Relaxed structures: AgZn2InO4

In AgZn2InO4, every Zn atom was replaced by Mg or Cd. Each began in the structure of AgZn2InO4, and the atoms and the lattice relaxed within its symmetry.

AgZn2InO4 (I-42m), relaxed in r2SCAN+D4 (our DFT code):
{"group": "I-42m", "cell": {"a": 4.738, "c": 9.72}, "sites": [["Ag", "2a", 0, 0, 0], ["In", "2b", 0, 0, 0.5], ["O", "8i", 0.2265, 0.2265, 0.6436], ["Zn", "4d", 0, 0.5, 0.25]]}

AgZn2InO4 (I-42m), relaxed in SCAN+rVV10 (VASP):
{"group": "I-42m", "cell": {"a": 4.727, "c": 9.756}, "sites": [["Ag", "2a", 0, 0, 0], ["In", "2b", 0, 0, 0.5], ["O", "8i", 0.2273, 0.2273, 0.6434], ["Zn", "4d", 0, 0.5, 0.25]]}

AgZn2InO4 (I-42m), relaxed in LDA (SIESTA):
{"group": "I-42m", "cell": {"a": 4.662, "c": 9.686}, "sites": [["Ag", "2a", 0, 0, 0], ["In", "2b", 0, 0, 0.5], ["O", "8i", 0.2307, 0.2307, 0.6431], ["Zn", "4d", 0, 0.5, 0.25]]}

AgMg2InO4 (I-42m), relaxed in PBEsol (our DFT code):
{"group": "I-42m", "cell": {"a": 4.777, "c": 9.65}, "sites": [["Ag", "2a", 0, 0, 0], ["In", "2b", 0, 0, 0.5], ["Mg", "4d", 0, 0.5, 0.25], ["O", "8i", 0.2272, 0.2272, 0.643]]}

AgMg2InO4 (I-42m), relaxed in SCAN+rVV10 (VASP):
{"group": "I-42m", "cell": {"a": 4.745, "c": 9.677}, "sites": [["Ag", "2a", 0, 0, 0], ["In", "2b", 0, 0, 0.5], ["Mg", "4d", 0, 0.5, 0.25], ["O", "8i", 0.2263, 0.2263, 0.6442]]}

AgMg2InO4 (I-42m), relaxed in HISS (our DFT code):
{"group": "I-42m", "cell": {"a": 4.781, "c": 9.567}, "sites": [["Ag", "2a", 0, 0, 0], ["In", "2b", 0, 0, 0.5], ["Mg", "4d", 0, 0.5, 0.25], ["O", "8i", 0.2244, 0.2244, 0.6426]]}

AgMg2InO4 (I-42m), relaxed in HSE06 (VASP):
{"group": "I-42m", "cell": {"a": 4.794, "c": 9.651}, "sites": [["Ag", "2a", 0, 0, 0], ["In", "2b", 0, 0, 0.5], ["Mg", "4d", 0, 0.5, 0.25], ["O", "8i", 0.225, 0.225, 0.6435]]}

AgCd2InO4 (I-42m), relaxed in PBEsol (our DFT code):
{"group": "I-42m", "cell": {"a": 5.118, "c": 9.815}, "sites": [["Ag", "2a", 0, 0, 0], ["Cd", "4d", 0, 0.5, 0.25], ["In", "2b", 0, 0, 0.5], ["O", "8i", 0.2285, 0.2285, 0.6259]]}

AgCd2InO4 (I-42m), relaxed in r2SCAN+D4 (our DFT code):
{"group": "I-42m", "cell": {"a": 5.162, "c": 9.688}, "sites": [["Ag", "2a", 0, 0, 0], ["Cd", "4d", 0, 0.5, 0.25], ["In", "2b", 0, 0, 0.5], ["O", "8i", 0.226, 0.226, 0.6266]]}

AgCd2InO4 (I-42m), relaxed in SCAN+rVV10 (VASP):
{"group": "I-42m", "cell": {"a": 5.148, "c": 9.76}, "sites": [["Ag", "2a", 0, 0, 0], ["Cd", "4d", 0, 0.5, 0.25], ["In", "2b", 0, 0, 0.5], ["O", "8i", 0.227, 0.227, 0.6256]]}

AgCd2InO4 (I-42m), relaxed in HISS (our DFT code):
{"group": "I-42m", "cell": {"a": 5.127, "c": 9.796}, "sites": [["Ag", "2a", 0, 0, 0], ["Cd", "4d", 0, 0.5, 0.25], ["In", "2b", 0, 0, 0.5], ["O", "8i", 0.2221, 0.2221, 0.6276]]}

AgCd2InO4 (I-42m), relaxed in HSE06 (VASP):
{"group": "I-42m", "cell": {"a": 5.171, "c": 9.895}, "sites": [["Ag", "2a", 0, 0, 0], ["Cd", "4d", 0, 0.5, 0.25], ["In", "2b", 0, 0, 0.5], ["O", "8i", 0.2229, 0.2229, 0.6269]]}

AgCd2InO4 (I-42m), relaxed in LDA (SIESTA):
{"group": "I-42m", "cell": {"a": 5.049, "c": 9.7}, "sites": [["Ag", "2a", 0, 0, 0], ["Cd", "4d", 0, 0.5, 0.25], ["In", "2b", 0, 0, 0.5], ["O", "8i", 0.2314, 0.2314, 0.6255]]}

AgCd2InO4 (I-42m), held on the lattice of AgZn2InO4, relaxed in r2SCAN (our DFT code):
{"group": "I-42m", "cell": {"a": 4.758, "c": 9.728}, "sites": [["Ag", "2a", 0, 0, 0], ["Cd", "4d", 0, 0.5, 0.25], ["In", "2b", 0, 0, 0.5], ["O", "8i", 0.2319, 0.2319, 0.6254]]}

AgCd2InO4 (I-42m), held on the lattice of AgZn2InO4, relaxed in PBEsol (our DFT code):
{"group": "I-42m", "cell": {"a": 4.727, "c": 9.769}, "sites": [["Ag", "2a", 0, 0, 0], ["Cd", "4d", 0, 0.5, 0.25], ["In", "2b", 0, 0, 0.5], ["O", "8i", 0.2342, 0.2342, 0.625]]}

AgCd2InO4 (I-42m), held on the lattice of AgZn2InO4, relaxed in r2SCAN+D4 (our DFT code):
{"group": "I-42m", "cell": {"a": 4.738, "c": 9.72}, "sites": [["Ag", "2a", 0, 0, 0], ["Cd", "4d", 0, 0.5, 0.25], ["In", "2b", 0, 0, 0.5], ["O", "8i", 0.2322, 0.2322, 0.6253]]}

AgCd2InO4 (I-42m), held on the lattice of AgZn2InO4, relaxed in SCAN+rVV10 (VASP):
{"group": "I-42m", "cell": {"a": 4.727, "c": 9.757}, "sites": [["Ag", "2a", 0, 0, 0], ["Cd", "4d", 0, 0.5, 0.25], ["In", "2b", 0, 0, 0.5], ["O", "8i", 0.2332, 0.2332, 0.6244]]}

AgCd2InO4 (I-42m), held on the lattice of AgZn2InO4, relaxed in HISS (our DFT code):
{"group": "I-42m", "cell": {"a": 4.765, "c": 9.606}, "sites": [["Ag", "2a", 0, 0, 0], ["Cd", "4d", 0, 0.5, 0.25], ["In", "2b", 0, 0, 0.5], ["O", "8i", 0.2292, 0.2292, 0.6261]]}

AgCd2InO4 (I-42m), held on the lattice of AgZn2InO4, relaxed in HSE06 (VASP):
{"group": "I-42m", "cell": {"a": 4.798, "c": 9.703}, "sites": [["Ag", "2a", 0, 0, 0], ["Cd", "4d", 0, 0.5, 0.25], ["In", "2b", 0, 0, 0.5], ["O", "8i", 0.2302, 0.2302, 0.6253]]}
